Relaxed structures from a DFT study of these cases:
- an O vacancy with 2 La in place of 2 Hf beside it near the interface of amorphous HfO2 on amorphous In2O3
- an O vacancy near the interface of amorphous HfO2 on amorphous In2O3

They can include metastable forms and reference structures, such as a clean host or a free molecule. Learned potentials proposed many of the starting structures, and made any amorphous part.

A periodic cell (Hf38In52La2O157, charge +2), relaxed in r2SCAN:
249
Lattice="11 0 0 0 11 0 0 0 26.2338" pbc="T T T"
O 7.775 3.737 0.015
O 9.532 7.17 0.234
Hf 7.706 8.191 0.185
O 5.849 9.474 0.249
Hf 5.721 5.44 0.346
O 0.001 4.637 0.44
In 1.87 5.716 0.481
O 4.003 6.405 0.5
In 9.812 0.265 0.649
O 1.056 0.845 0.584
O 7.703 0.952 0.758
O 2.718 3.698 0.989
O 2.801 9.679 1.118
In 4.312 8.271 1.347
In 5.716 0.34 1.401
In 0.757 2.938 1.416
O 3.773 1.281 1.589
O 6.6 7.145 1.626
O 8.673 9.394 1.619
O 9.898 2.021 1.917
In 10.75 8.306 1.851
O 1.538 7.195 2.035
In 7.897 2.857 2.063
O 5.617 4.559 2.121
In 2.124 0.144 2.46
O 6.094 1.977 2.697
In 4.209 3.043 2.705
O 0.982 4.691 2.927
O 0.221 10.129 3.03
O 8.197 4.658 3.183
O 5.61 10.117 3.197
O 1.344 1.927 3.294
O 4.325 7.401 3.334
In 7.491 9.154 3.268
In 6.34 5.987 3.471
In 10.137 5.328 3.585
In 2.389 6.362 3.716
O 9.972 7.435 3.658
In 10.284 1.44 3.946
O 8.25 1.95 4.11
O 3.52 4.471 4.156
O 7.084 7.603 4.488
O 2.69 10.506 4.485
In 6.343 0.885 4.606
In 1.614 3.543 4.649
O 4.337 1.941 4.66
In 4.261 8.977 4.789
O 10.434 3.413 4.897
O 7.92 10.376 4.89
In 0.803 9.511 4.978
O 2.268 7.978 5.176
In 8.156 3.662 5.339
O 6.344 4.996 5.404
O 1.303 5.544 5.519
In 8.89 7.519 5.57
O 10.755 0.414 5.677
O 9.206 5.502 5.658
In 4.795 3.618 5.84
In 3.236 0.779 6.134
O 5.115 10.589 6.108
O 6.698 2.364 6.262
O 1.887 2.494 6.432
O 10.366 8.805 6.408
O 4.595 7.831 6.604
In 9.029 10.502 6.6
In 10.777 4.763 6.823
In 2.635 6.646 6.88
O 4.121 5.105 7.204
In 5.963 6.256 7.172
O 7.557 7.822 7.162
In 0.368 1.523 7.524
O 4.24 2.221 7.499
O 9.815 3.036 7.635
O 1.924 10.796 7.602
In 5.735 9.29 7.801
In 6.06 1.343 7.99
O 7.452 10.722 8.008
O 1.486 4.887 8.099
O 1.592 7.58 8.396
O 10.18 10.995 8.353
In 2.943 3.522 8.492
O 9.812 5.879 8.467
In 0.473 9.281 8.511
O 7.184 5.063 8.592
O 4.764 10.819 9.031
In 8.181 7.126 9.059
O 5.914 7.606 9.063
O 1.55 2.019 9.335
In 9.024 3.906 9.382
In 0.632 6.076 9.537
O 9.676 8.62 9.547
In 2.758 0.23 9.601
O 6.513 2.138 9.85
In 8.707 10.774 9.865
O 4.06 4.169 10.065
In 6.073 4.22 10.172
O 1.455 9.82 10.419
O 10.692 4.448 10.542
O 9.407 1.772 10.552
O 6.813 9.979 10.733
In 5.576 0.668 11.061
In 0.409 2.563 11.06
In 5.635 7.775 11.087
O 7.922 4.127 11.228
O 7.884 7.267 11.196
O 3.566 7.245 11.282
O 3.601 0.99 11.399
O 0.638 6.916 11.413
In 9.816 8.052 11.635
O 5.756 5.711 11.686
O 1.955 4.022 11.842
O 9.303 10.137 11.803
In 3.684 5.214 11.895
In 2.048 8.465 11.909
In 8.351 2.39 12.349
O 1.004 1.396 12.731
In 0.262 5.131 12.711
O 6.811 0.913 12.814
In 7.605 5.668 12.775
In 7.41 9.862 12.778
In 2.956 2.285 12.987
O 10.186 3.379 13.003
O 5.738 8.645 13.013
O 4.538 3.563 13.136
O 9.527 6.467 13.185
O 0.268 8.856 13.218
In 10.652 10.84 13.214
O 3.113 8.902 13.68
O 9.28 1.215 13.965
O 7.182 3.867 13.996
O 3.866 5.929 14.115
O 8.687 8.914 14.234
O 1.517 3.826 14.372
O 0.798 6.364 14.416
O 6.41 6.329 14.513
O 3.641 1.004 14.571
Hf 4.661 7.812 14.558
Hf 0.119 2.494 14.704
Hf 5.277 4.391 14.794
Hf 10.283 7.633 14.773
In 2.294 10.352 14.831
O 0.602 0.415 15.135
Hf 2.291 5.548 15.5
La 7.894 2.303 15.556
O 9.828 3.706 15.765
O 5.962 8.474 15.929
O 3.507 4 16.027
O 0.754 8.716 15.983
O 9.097 6.435 16.07
La 8.229 10.155 16.139
O 5.684 2.721 16.204
O 3.144 7.348 16.161
Hf 4.584 0.824 16.339
Hf 7.095 6.93 16.453
O 10.411 9.027 16.514
O 3.52 9.982 16.478
O 9.505 0.947 16.636
O 1.02 2.466 16.65
O 5.668 5.459 16.701
O 6.251 0.011 17.159
Hf 9.38 4.79 17.341
O 1.561 5.21 17.352
Hf 0.206 0.946 17.611
O 7.999 3.379 17.65
O 8.041 8.439 17.639
Hf 2.356 8.556 17.607
O 3.425 1.375 17.735
Hf 2.508 3.364 17.734
Hf 6.195 4.127 18.047
O 1.326 10.357 18.14
O 7.593 5.803 18.243
O 0.593 7.604 18.261
O 4.381 3.515 18.62
Hf 9.916 8.707 18.826
O 8.505 10.499 18.775
O 10.575 4.578 18.879
Hf 6.558 9.94 18.959
O 1.484 1.86 19.129
O 10.076 1.702 19.156
O 3.03 6.72 19.246
O 5.922 8.096 19.349
O 3.319 9.287 19.273
Hf 1.139 5.972 19.429
Hf 2.894 0.316 19.494
O 2.157 4.136 19.694
O 5.048 0.067 19.753
O 9.114 7.302 19.903
O 6.117 4.59 20.098
Hf 7.162 6.546 20.199
Hf 0.196 3.081 20.251
O 10.412 9.955 20.322
Hf 8.929 0.681 20.465
Hf 4.049 7.809 20.488
O 7.223 1.909 20.621
Hf 4.112 3.732 20.591
O 0.528 7.487 20.764
O 3.617 1.796 20.89
O 7.166 10.334 20.994
O 0.26 5.005 21.274
O 8.424 5.244 21.258
O 1.881 10.854 21.254
O 9.552 2.605 21.432
O 5.486 6.767 21.431
Hf 5.651 0.875 21.551
Hf 7.48 3.59 21.848
Hf 0.814 9.198 21.765
Hf 9.892 6.609 21.892
O 3.209 4.846 21.988
O 7.809 7.682 21.981
O 2.806 8.153 22.01
O 1.083 2.573 22.057
O 5.393 2.927 22.168
O 9.303 0.217 22.412
O 10.008 8.605 22.679
O 4.258 10.969 22.696
Hf 2.463 1.138 22.863
Hf 8.041 9.636 22.872
Hf 1.316 4.514 23.078
O 6.444 4.886 23.168
Hf 10.216 1.873 23.35
O 0.652 6.534 23.282
Hf 6.476 6.892 23.356
O 6.779 0.413 23.505
O 8.184 2.898 23.574
Hf 4.447 4.487 23.637
O 6.156 8.92 23.597
O 2.998 2.907 23.827
O 1.184 9.12 23.816
O 0.79 0.679 23.851
O 9.207 6.338 23.893
O 4.551 6.533 23.888
Hf 2.64 7.398 23.98
O 10.757 3.739 24.067
O 2.527 5.307 24.542
Hf 5.025 10.365 24.512
Hf 10.492 7.933 24.691
O 8.57 9.071 24.783
O 3.133 0.478 24.853
O 3.551 8.966 24.917
O 9.33 1.214 25.069
Hf 7.403 1.858 25.123
In 9.397 4.852 25.385
O 6.892 6.618 25.371
O 5.029 3.897 25.488
O 5.478 1.152 25.598
O 1.331 7.48 25.619
Hf 1.786 10.125 25.585
In 3.558 2.282 25.88
O 10.866 9.532 26.226

A periodic cell (Hf38In52La2O157), relaxed in r2SCAN:
249
Lattice="11 0 0 0 11 0 0 0 26.2338" pbc="T T T"
O 7.756 3.757 0.001
O 10.856 9.529 0.038
O 9.487 7.125 0.209
Hf 7.671 8.213 0.184
O 5.855 9.509 0.248
Hf 5.632 5.46 0.299
O 10.982 4.609 0.434
O 3.93 6.447 0.528
In 9.823 0.277 0.611
O 1.093 0.841 0.574
In 1.818 5.717 0.563
O 7.731 0.926 0.779
O 2.719 3.69 1.005
O 2.822 9.662 1.166
In 5.727 0.361 1.404
In 0.767 2.932 1.421
In 4.369 8.28 1.411
O 3.779 1.278 1.613
O 6.54 7.239 1.681
O 8.681 9.341 1.654
O 9.922 2.001 1.898
In 10.718 8.326 1.893
In 7.932 2.87 2.047
O 5.594 4.604 2.094
O 1.49 7.227 2.102
In 2.151 0.148 2.48
O 6.113 2.016 2.675
In 4.211 3.063 2.7
O 1.041 4.72 2.912
O 8.267 4.701 3.05
O 0.227 10.163 3.074
O 5.639 10.121 3.2
O 1.382 1.933 3.292
In 7.48 9.083 3.294
O 4.284 7.433 3.378
In 6.495 5.909 3.451
In 10.175 5.298 3.603
O 9.987 7.417 3.7
In 2.389 6.39 3.769
In 10.311 1.386 3.904
O 8.275 1.946 4.094
O 3.538 4.46 4.192
O 7.128 7.532 4.538
O 2.724 10.493 4.484
In 6.382 0.877 4.565
O 4.375 1.924 4.649
In 1.611 3.557 4.666
O 10.464 3.379 4.776
In 4.275 8.967 4.833
O 7.949 10.354 4.881
In 0.847 9.527 5.019
O 2.285 7.983 5.273
O 6.449 4.912 5.393
In 8.315 3.527 5.502
O 1.305 5.541 5.548
In 8.971 7.468 5.619
O 10.776 0.417 5.67
O 9.251 5.44 5.663
In 4.848 3.605 5.823
In 3.26 0.779 6.112
O 5.155 10.58 6.128
O 6.729 2.297 6.25
O 1.899 2.488 6.438
O 10.415 8.81 6.431
O 4.665 7.799 6.605
In 9.063 10.488 6.592
In 10.796 4.842 6.97
In 2.68 6.625 6.959
In 6.065 6.227 7.109
O 4.228 5.08 7.232
O 7.624 7.789 7.185
O 9.674 2.995 7.39
In 0.398 1.499 7.511
O 4.264 2.193 7.477
O 1.958 10.773 7.552
In 5.815 9.218 7.803
In 6.056 1.241 7.906
O 7.495 10.669 8.004
O 1.615 4.908 8.084
O 10.132 6.331 8.285
O 10.23 10.981 8.338
In 2.988 3.479 8.49
O 7.308 5.006 8.548
In 0.458 9.147 8.527
O 1.768 7.569 8.554
O 5.975 7.517 9.045
O 4.823 10.774 9.012
In 8.33 7.035 9.062
O 1.587 2.004 9.34
In 8.768 3.416 9.291
In 2.78 0.187 9.536
O 9.646 8.697 9.614
O 6.634 2.192 9.689
In 0.767 5.941 9.676
O 10.535 4.229 9.908
In 8.774 10.703 9.873
O 4.083 3.996 10.139
In 6.075 4.304 10.135
O 1.462 9.838 10.384
O 9.365 1.711 10.548
O 6.887 9.96 10.749
In 5.708 0.675 10.958
In 0.413 2.76 11.038
In 5.701 7.752 11.049
O 7.897 4.127 11.204
O 7.944 7.177 11.167
O 3.719 0.873 11.323
O 3.61 7.255 11.256
O 0.551 7.013 11.43
O 1.682 4.595 11.453
O 5.747 5.694 11.7
In 9.793 8.108 11.739
In 2.082 8.488 11.847
In 3.645 5.203 11.88
O 9.339 10.185 11.863
In 8.367 2.469 12.356
O 1.064 1.524 12.671
O 6.854 0.945 12.789
O 10.259 3.569 12.802
In 7.653 5.666 12.792
In 7.465 9.914 12.849
In 0.26 5.383 12.92
In 3.095 1.993 12.957
O 5.918 8.561 12.955
O 4.423 3.499 13.073
O 9.509 6.644 13.326
O 0.411 8.93 13.259
In 10.646 10.853 13.333
O 3.265 8.892 13.569
O 9.446 1.441 13.876
O 7.172 3.779 13.935
O 3.838 5.867 14.042
O 1.544 3.989 14.201
O 8.954 9.264 14.339
Hf 4.728 7.742 14.432
O 3.746 0.825 14.53
O 6.336 6.192 14.484
Hf 0.176 2.616 14.586
Hf 5.274 4.279 14.74
O 0.719 6.387 14.753
In 2.306 10.233 14.782
O 0.727 0.567 15.105
Hf 10.434 7.905 15.097
La 7.917 2.144 15.533
Hf 2.378 5.532 15.529
O 9.77 3.703 15.612
O 6.124 8.466 15.655
O 1.118 8.833 15.814
O 3.47 3.864 15.954
O 5.686 2.626 16.103
O 8.959 6.437 16.066
O 3.404 7.247 16.174
Hf 4.593 0.794 16.368
La 8.069 9.883 16.423
Hf 6.997 6.809 16.472
O 3.626 9.963 16.469
O 9.43 0.734 16.581
O 0.897 2.575 16.616
O 5.654 5.294 16.679
O 9.864 8.694 16.996
Hf 9.35 4.763 17.248
O 6.21 0.055 17.311
O 1.762 5.209 17.422
Hf 2.397 8.579 17.371
Hf 0.148 0.93 17.489
O 3.272 1.294 17.647
O 8.028 3.28 17.558
Hf 2.489 3.27 17.717
O 7.08 8.174 18.018
Hf 6.232 4.014 18.055
O 7.644 5.655 18.208
O 0.835 7.508 18.21
O 1.183 10.298 18.162
O 4.37 3.427 18.58
O 10.592 4.586 18.772
O 8.466 10.26 18.914
Hf 10.301 8.741 19.003
O 9.974 1.682 19.055
O 1.373 1.769 19.084
Hf 6.454 9.906 19.109
O 3.147 9.056 19.291
Hf 1.193 5.917 19.412
Hf 2.743 0.216 19.452
O 4.824 0.073 19.656
O 2.038 4.001 19.67
O 3.234 6.185 19.699
O 9.132 7.357 19.834
O 6.036 4.753 19.942
Hf 7.124 6.712 20.038
O 5.725 8.304 19.979
Hf 0.115 3.068 20.169
Hf 8.843 0.693 20.439
O 7.119 2.053 20.482
Hf 4.01 4.087 20.475
O 10.513 10.153 20.455
O 0.497 7.663 20.661
Hf 3.949 7.707 20.691
O 3.504 1.921 20.804
O 7.011 10.556 21.06
O 0.19 5.09 21.2
O 8.292 5.357 21.233
Hf 5.404 1.136 21.255
O 2.021 10.805 21.312
O 9.479 2.645 21.354
O 5.426 6.54 21.543
Hf 7.401 3.673 21.822
Hf 9.806 6.696 21.834
O 7.754 7.773 21.903
Hf 0.814 9.268 21.888
O 0.995 2.636 22.034
O 5.276 3.17 21.978
O 3.037 4.87 22.064
O 2.728 8.166 22.18
O 9.178 0.284 22.396
O 4.434 0.255 22.742
O 9.964 8.66 22.69
Hf 2.451 1.232 22.823
Hf 7.959 9.691 22.912
Hf 1.201 4.591 23.067
Hf 10.163 1.911 23.287
O 6.468 4.822 23.325
O 0.548 6.586 23.266
Hf 6.516 6.846 23.309
O 8.043 2.741 23.451
Hf 4.396 4.508 23.609
O 6.074 8.869 23.565
O 0.738 0.671 23.682
O 9.07 6.386 23.831
O 6.95 0.202 23.941
O 2.978 2.918 23.857
O 1.133 9.117 23.927
O 10.597 3.809 24.006
O 4.547 6.506 23.979
Hf 2.628 7.383 24.107
Hf 5.049 10.39 24.518
O 2.422 5.309 24.57
Hf 10.441 7.946 24.694
O 3.087 0.459 24.817
O 8.565 9.065 24.802
O 3.552 8.97 24.97
O 9.402 1.34 25.097
Hf 7.411 1.832 25.141
In 9.343 4.935 25.419
O 6.844 6.653 25.406
O 4.934 3.931 25.486
O 5.432 1.218 25.638
O 1.265 7.448 25.673
Hf 1.812 10.109 25.65
In 3.53 2.268 25.88

A periodic cell (Hf38In52La2O157, charge +1, net moment 1 μB), relaxed in r2SCAN:
249
Lattice="11 0 0 0 11 0 0 0 26.2338" pbc="T T T"
O 10.865 9.521 0.014
O 9.517 7.153 0.231
Hf 7.696 8.197 0.193
O 5.854 9.487 0.239
Hf 5.616 5.486 0.347
O 10.997 4.63 0.448
In 1.832 5.738 0.546
O 3.93 6.464 0.539
In 9.825 0.26 0.625
O 1.077 0.84 0.577
O 7.725 0.917 0.755
O 2.731 3.703 0.993
O 2.815 9.676 1.125
In 5.736 0.346 1.392
In 0.779 2.936 1.414
In 4.353 8.305 1.429
O 3.793 1.281 1.59
O 6.542 7.217 1.674
O 8.672 9.35 1.653
O 9.923 2.005 1.886
In 10.719 8.32 1.888
In 7.934 2.853 2.051
O 5.599 4.593 2.114
O 1.501 7.233 2.089
In 2.143 0.145 2.454
O 6.113 2 2.67
In 4.21 3.052 2.707
O 1.04 4.725 2.918
O 8.268 4.699 3.03
O 0.212 10.168 3.054
O 5.62 10.107 3.183
O 1.39 1.937 3.281
In 7.473 9.088 3.297
O 4.275 7.438 3.38
In 6.506 5.902 3.465
In 10.168 5.303 3.594
O 9.997 7.426 3.71
In 2.382 6.39 3.765
In 10.317 1.396 3.896
O 8.278 1.947 4.092
O 3.537 4.46 4.19
O 7.133 7.533 4.535
O 2.702 10.499 4.476
In 6.368 0.88 4.562
O 4.368 1.922 4.648
In 1.611 3.559 4.663
O 10.464 3.381 4.787
In 4.251 8.972 4.835
O 7.918 10.362 4.881
In 0.82 9.521 4.998
O 2.263 7.988 5.265
O 6.439 4.916 5.406
In 8.309 3.523 5.505
O 9.236 5.439 5.644
O 1.311 5.542 5.555
In 8.961 7.466 5.636
O 10.762 0.418 5.663
In 4.834 3.61 5.823
In 3.239 0.779 6.114
O 5.13 10.582 6.132
O 6.722 2.298 6.243
O 1.887 2.488 6.434
O 10.394 8.821 6.43
O 4.636 7.802 6.61
In 9.042 10.497 6.583
In 10.786 4.851 6.946
In 2.66 6.639 6.96
In 6.036 6.232 7.119
O 4.201 5.084 7.24
O 7.59 7.789 7.188
O 9.674 3.016 7.416
In 0.38 1.507 7.502
O 4.25 2.208 7.471
O 1.936 10.783 7.577
In 5.781 9.224 7.814
In 6.036 1.246 7.895
O 7.47 10.67 7.999
O 1.577 4.909 8.104
O 10.087 6.332 8.261
O 10.204 10.992 8.331
In 2.978 3.498 8.489
O 1.738 7.591 8.549
In 0.437 9.175 8.529
O 7.282 5.021 8.573
O 4.786 10.795 9.015
In 8.291 7.046 9.067
O 5.937 7.53 9.064
O 1.559 2.027 9.331
In 8.749 3.447 9.303
In 2.742 0.202 9.562
O 9.617 8.702 9.608
O 6.627 2.197 9.674
In 0.72 5.982 9.657
In 8.74 10.712 9.853
O 10.459 4.316 10.018
In 6.045 4.303 10.146
O 4.058 3.985 10.163
O 1.412 9.865 10.437
O 9.37 1.72 10.537
O 6.842 9.961 10.729
In 5.675 0.695 10.932
In 0.406 2.791 11.01
In 5.644 7.77 11.072
O 7.848 4.108 11.236
O 7.889 7.21 11.183
O 3.694 0.893 11.34
O 3.561 7.265 11.28
O 0.511 7.028 11.424
O 1.674 4.592 11.457
O 5.711 5.711 11.706
In 9.743 8.113 11.727
In 3.623 5.215 11.9
In 2.031 8.484 11.888
O 9.298 10.203 11.85
In 8.362 2.436 12.346
O 1.076 1.564 12.622
O 6.811 0.964 12.762
O 10.229 3.518 12.85
In 7.608 5.674 12.785
In 7.4 9.921 12.802
In 0.232 5.337 12.871
In 3.106 2.014 12.985
O 5.791 8.63 12.988
O 4.397 3.549 13.129
In 10.736 10.945 13.134
O 9.487 6.573 13.295
O 0.297 8.945 13.264
O 3.155 8.886 13.646
O 9.389 1.373 13.893
O 7.136 3.852 13.979
O 3.849 5.919 14.098
O 1.52 3.971 14.228
O 8.709 9.026 14.251
O 6.377 6.302 14.508
Hf 4.691 7.794 14.506
O 3.73 0.855 14.575
Hf 0.162 2.594 14.622
O 0.749 6.447 14.601
Hf 5.245 4.369 14.789
Hf 10.334 7.852 14.938
In 2.29 10.25 14.886
O 0.697 0.527 15.006
La 7.917 2.3 15.536
Hf 2.314 5.58 15.53
O 9.828 3.761 15.691
O 5.986 8.492 15.855
O 1.058 8.729 15.868
O 3.471 3.963 15.998
O 9.045 6.495 16.125
O 5.687 2.701 16.194
O 3.256 7.317 16.202
La 8.123 10.132 16.197
Hf 4.59 0.797 16.398
Hf 7.054 6.917 16.477
O 3.566 9.981 16.547
O 9.492 0.931 16.571
O 0.996 2.509 16.594
O 5.653 5.412 16.684
O 10.068 9.016 16.686
O 6.208 0.017 17.277
Hf 9.374 4.811 17.311
O 1.599 5.224 17.381
Hf 0.183 0.961 17.557
O 8.015 3.378 17.608
Hf 2.343 8.559 17.574
Hf 2.485 3.352 17.742
O 3.416 1.388 17.76
O 7.782 8.423 17.777
Hf 6.196 4.098 18.045
O 1.334 10.397 18.082
O 7.556 5.767 18.251
O 0.612 7.609 18.277
O 4.356 3.551 18.606
O 10.567 4.568 18.849
Hf 9.87 8.706 18.795
O 8.48 10.482 18.782
Hf 6.536 9.877 19.012
O 10.05 1.686 19.12
O 1.446 1.851 19.093
O 3.186 9.212 19.347
Hf 1.131 5.968 19.448
O 3.061 6.573 19.385
O 5.823 8.06 19.435
Hf 2.845 0.273 19.488
O 2.114 4.092 19.71
O 4.971 10.983 19.789
O 9.106 7.256 19.888
O 6.106 4.565 20.098
Hf 0.173 3.07 20.232
Hf 7.138 6.533 20.202
O 10.418 9.935 20.298
Hf 8.914 0.666 20.444
O 7.191 1.882 20.598
Hf 4.076 3.737 20.584
Hf 4.02 7.759 20.556
O 0.527 7.463 20.798
O 3.592 1.794 20.869
O 7.143 10.315 21.002
O 0.229 4.992 21.274
O 8.385 5.236 21.283
O 1.853 10.857 21.264
O 9.528 2.589 21.401
Hf 5.61 0.858 21.535
O 5.483 6.71 21.497
Hf 7.447 3.565 21.837
Hf 0.799 9.185 21.773
Hf 9.866 6.603 21.889
O 3.183 4.836 22.006
O 7.796 7.687 21.968
O 1.052 2.564 22.057
O 2.783 8.132 22.08
O 5.364 2.916 22.156
O 9.295 0.2 22.39
O 9.993 8.597 22.683
O 4.237 10.962 22.702
Hf 2.447 1.134 22.868
Hf 8.021 9.63 22.876
Hf 1.287 4.51 23.091
O 6.444 4.837 23.212
Hf 10.201 1.862 23.325
O 0.589 6.503 23.324
Hf 6.521 6.846 23.378
O 6.76 0.376 23.493
O 8.168 2.833 23.533
Hf 4.434 4.475 23.643
O 6.155 8.877 23.623
O 2.981 2.897 23.839
O 1.158 9.102 23.837
O 0.78 0.67 23.85
O 9.121 6.343 23.887
O 4.576 6.502 23.964
Hf 2.641 7.379 24.026
O 10.718 3.73 24.066
Hf 5.027 10.351 24.511
O 2.505 5.297 24.552
Hf 10.477 7.927 24.699
O 8.565 9.076 24.797
O 3.131 0.468 24.861
O 3.545 8.962 24.919
O 9.333 1.178 25.042
Hf 7.416 1.843 25.121
In 9.386 4.867 25.398
O 6.882 6.6 25.427
O 5 3.908 25.512
O 5.486 1.153 25.588
O 1.314 7.473 25.641
Hf 1.791 10.109 25.594
In 3.556 2.271 25.885
O 7.819 3.665 26.213

A periodic cell (Hf38In52La2O157, charge +2), relaxed in r2SCAN:
249
Lattice="11 0 0 0 11 0 0 0 26.2338" pbc="T T T"
O 7.792 3.709 0
O 9.531 7.164 0.228
Hf 7.71 8.191 0.174
O 5.861 9.48 0.229
Hf 5.689 5.451 0.335
O 0.001 4.63 0.432
In 1.863 5.716 0.481
O 3.984 6.422 0.505
In 9.821 0.258 0.64
O 1.064 0.834 0.579
O 7.71 0.941 0.753
O 2.721 3.694 0.983
O 2.815 9.664 1.118
In 5.72 0.339 1.388
In 0.762 2.931 1.408
In 4.349 8.278 1.371
O 3.776 1.275 1.579
O 6.569 7.177 1.628
O 8.675 9.383 1.615
In 10.74 8.303 1.849
O 9.903 2.014 1.908
O 1.517 7.185 2.04
In 7.902 2.849 2.05
O 5.614 4.562 2.105
In 2.128 0.134 2.453
O 6.096 1.975 2.687
In 4.209 3.038 2.695
O 0.981 4.68 2.921
O 0.218 10.127 3.025
O 8.194 4.653 3.171
O 5.598 10.095 3.17
O 1.348 1.917 3.287
O 4.317 7.384 3.347
In 7.481 9.138 3.258
In 6.336 5.978 3.465
In 10.136 5.32 3.577
In 2.382 6.355 3.713
O 9.961 7.426 3.654
In 10.287 1.429 3.935
O 8.251 1.94 4.098
O 3.52 4.459 4.149
O 7.078 7.591 4.486
O 2.687 10.496 4.479
In 6.342 0.878 4.596
In 1.613 3.533 4.642
O 4.339 1.929 4.651
In 4.253 8.965 4.792
O 10.433 3.402 4.888
O 7.91 10.366 4.878
In 0.799 9.504 4.974
O 2.26 7.97 5.178
In 8.156 3.651 5.329
O 6.344 4.984 5.397
O 1.303 5.533 5.513
In 8.886 7.508 5.565
O 10.75 0.406 5.67
O 9.204 5.491 5.651
In 4.794 3.607 5.832
In 3.235 0.77 6.126
O 5.112 10.575 6.098
O 6.699 2.352 6.253
O 1.886 2.483 6.426
O 10.359 8.797 6.402
O 4.59 7.819 6.606
In 9.023 10.494 6.588
In 10.776 4.752 6.816
In 2.633 6.635 6.878
O 4.12 5.093 7.196
In 5.961 6.245 7.166
O 7.554 7.811 7.157
In 0.366 1.513 7.517
O 4.24 2.211 7.491
O 9.814 3.026 7.628
O 1.922 10.786 7.594
In 5.734 9.279 7.797
In 6.059 1.334 7.982
O 7.449 10.711 7.999
O 1.485 4.878 8.092
O 10.176 10.985 8.344
O 1.588 7.57 8.391
In 2.942 3.512 8.484
O 9.809 5.868 8.46
In 0.469 9.272 8.503
O 7.183 5.053 8.586
O 4.763 10.809 9.023
In 8.179 7.115 9.054
O 5.914 7.596 9.059
O 1.55 2.009 9.328
In 9.023 3.894 9.375
In 0.629 6.065 9.531
O 9.674 8.609 9.541
In 2.756 0.219 9.594
O 6.512 2.128 9.843
In 8.706 10.764 9.857
O 4.059 4.159 10.057
In 6.072 4.21 10.166
O 1.453 9.81 10.411
O 9.407 1.763 10.545
O 10.691 4.438 10.535
O 6.813 9.97 10.725
In 5.575 0.658 11.054
In 0.409 2.553 11.053
In 5.635 7.765 11.083
O 7.922 4.118 11.221
O 7.884 7.258 11.192
O 3.566 7.235 11.275
O 3.6 0.979 11.392
O 0.638 6.905 11.407
In 9.817 8.043 11.629
O 5.755 5.702 11.68
O 1.955 4.013 11.834
O 9.303 10.128 11.796
In 3.683 5.205 11.888
In 2.047 8.455 11.902
In 8.35 2.381 12.343
O 1.004 1.386 12.724
In 0.263 5.122 12.706
O 6.811 0.903 12.807
In 7.605 5.659 12.769
In 7.41 9.853 12.771
In 2.957 2.277 12.979
O 10.186 3.369 12.996
O 5.739 8.637 13.007
O 4.539 3.555 13.128
O 9.528 6.457 13.18
O 0.268 8.846 13.21
In 10.652 10.83 13.208
O 3.114 8.892 13.672
O 9.281 1.206 13.958
O 7.184 3.857 13.988
O 3.867 5.919 14.109
O 8.689 8.905 14.227
O 1.518 3.817 14.364
O 0.799 6.354 14.413
O 6.411 6.32 14.506
O 3.645 0.998 14.563
Hf 4.662 7.802 14.552
Hf 0.121 2.486 14.698
Hf 5.277 4.381 14.787
Hf 10.283 7.623 14.767
In 2.299 10.348 14.818
O 0.604 0.405 15.128
Hf 2.294 5.538 15.495
La 7.897 2.296 15.55
O 9.831 3.698 15.761
O 5.963 8.463 15.923
O 3.509 3.989 16.019
O 0.752 8.706 15.977
O 9.098 6.426 16.066
La 8.231 10.146 16.133
O 5.687 2.711 16.197
O 3.147 7.338 16.155
Hf 4.589 0.818 16.332
Hf 7.096 6.92 16.447
O 10.41 9.014 16.512
O 3.523 9.973 16.465
O 9.507 0.938 16.627
O 1.023 2.457 16.642
O 5.671 5.448 16.694
O 6.252 0 17.154
Hf 9.383 4.781 17.338
O 1.57 5.201 17.35
Hf 0.209 0.938 17.603
O 8.002 3.369 17.646
O 8.039 8.43 17.634
Hf 2.358 8.554 17.593
O 3.431 1.365 17.73
Hf 2.511 3.352 17.728
Hf 6.198 4.119 18.042
O 1.331 10.351 18.128
O 7.595 5.793 18.238
O 0.606 7.598 18.261
O 4.384 3.507 18.612
Hf 9.92 8.697 18.819
O 8.511 10.488 18.766
O 10.58 4.568 18.873
Hf 6.563 9.926 18.951
O 10.079 1.693 19.148
O 1.487 1.846 19.121
O 3.046 6.684 19.266
O 5.925 8.083 19.346
O 3.314 9.267 19.267
Hf 1.147 5.962 19.428
Hf 2.897 0.302 19.486
O 5.048 0.047 19.746
O 2.158 4.119 19.69
O 9.12 7.289 19.895
O 6.119 4.582 20.092
Hf 0.201 3.07 20.244
Hf 7.166 6.536 20.195
O 10.418 9.943 20.313
Hf 8.932 0.672 20.455
Hf 4.056 7.795 20.49
O 7.225 1.898 20.611
Hf 4.113 3.723 20.583
O 0.534 7.475 20.764
O 3.622 1.785 20.879
O 7.171 10.322 20.984
O 1.886 10.843 21.247
O 0.265 4.995 21.269
O 8.427 5.233 21.254
O 9.556 2.595 21.423
O 5.494 6.756 21.436
Hf 5.653 0.864 21.542
Hf 7.483 3.577 21.84
Hf 0.819 9.188 21.762
Hf 9.896 6.599 21.887
O 3.212 4.838 21.985
O 7.816 7.674 21.972
O 2.811 8.139 22.012
O 1.087 2.563 22.051
O 5.396 2.917 22.159
O 9.307 0.207 22.401
O 10.013 8.596 22.674
O 4.261 10.96 22.688
Hf 2.467 1.126 22.858
Hf 8.043 9.628 22.862
Hf 1.318 4.504 23.075
O 6.452 4.87 23.166
Hf 10.221 1.861 23.34
O 0.645 6.52 23.287
Hf 6.496 6.876 23.356
O 6.781 0.399 23.492
O 8.189 2.881 23.561
Hf 4.454 4.476 23.629
O 6.163 8.904 23.593
O 0.794 0.667 23.84
O 3.001 2.897 23.822
O 1.188 9.108 23.811
O 9.194 6.331 23.885
O 4.566 6.517 23.9
Hf 2.65 7.387 23.98
O 10.758 3.728 24.06
O 2.53 5.299 24.538
Hf 5.033 10.355 24.504
Hf 10.496 7.925 24.686
O 3.137 0.466 24.849
O 8.574 9.066 24.776
O 3.558 8.957 24.906
O 9.337 1.197 25.058
Hf 7.412 1.847 25.116
In 9.398 4.842 25.374
O 6.898 6.606 25.38
O 5.023 3.897 25.488
O 5.483 1.151 25.585
O 1.337 7.479 25.615
Hf 1.797 10.105 25.585
In 3.557 2.273 25.873
O 10.871 9.523 26.221
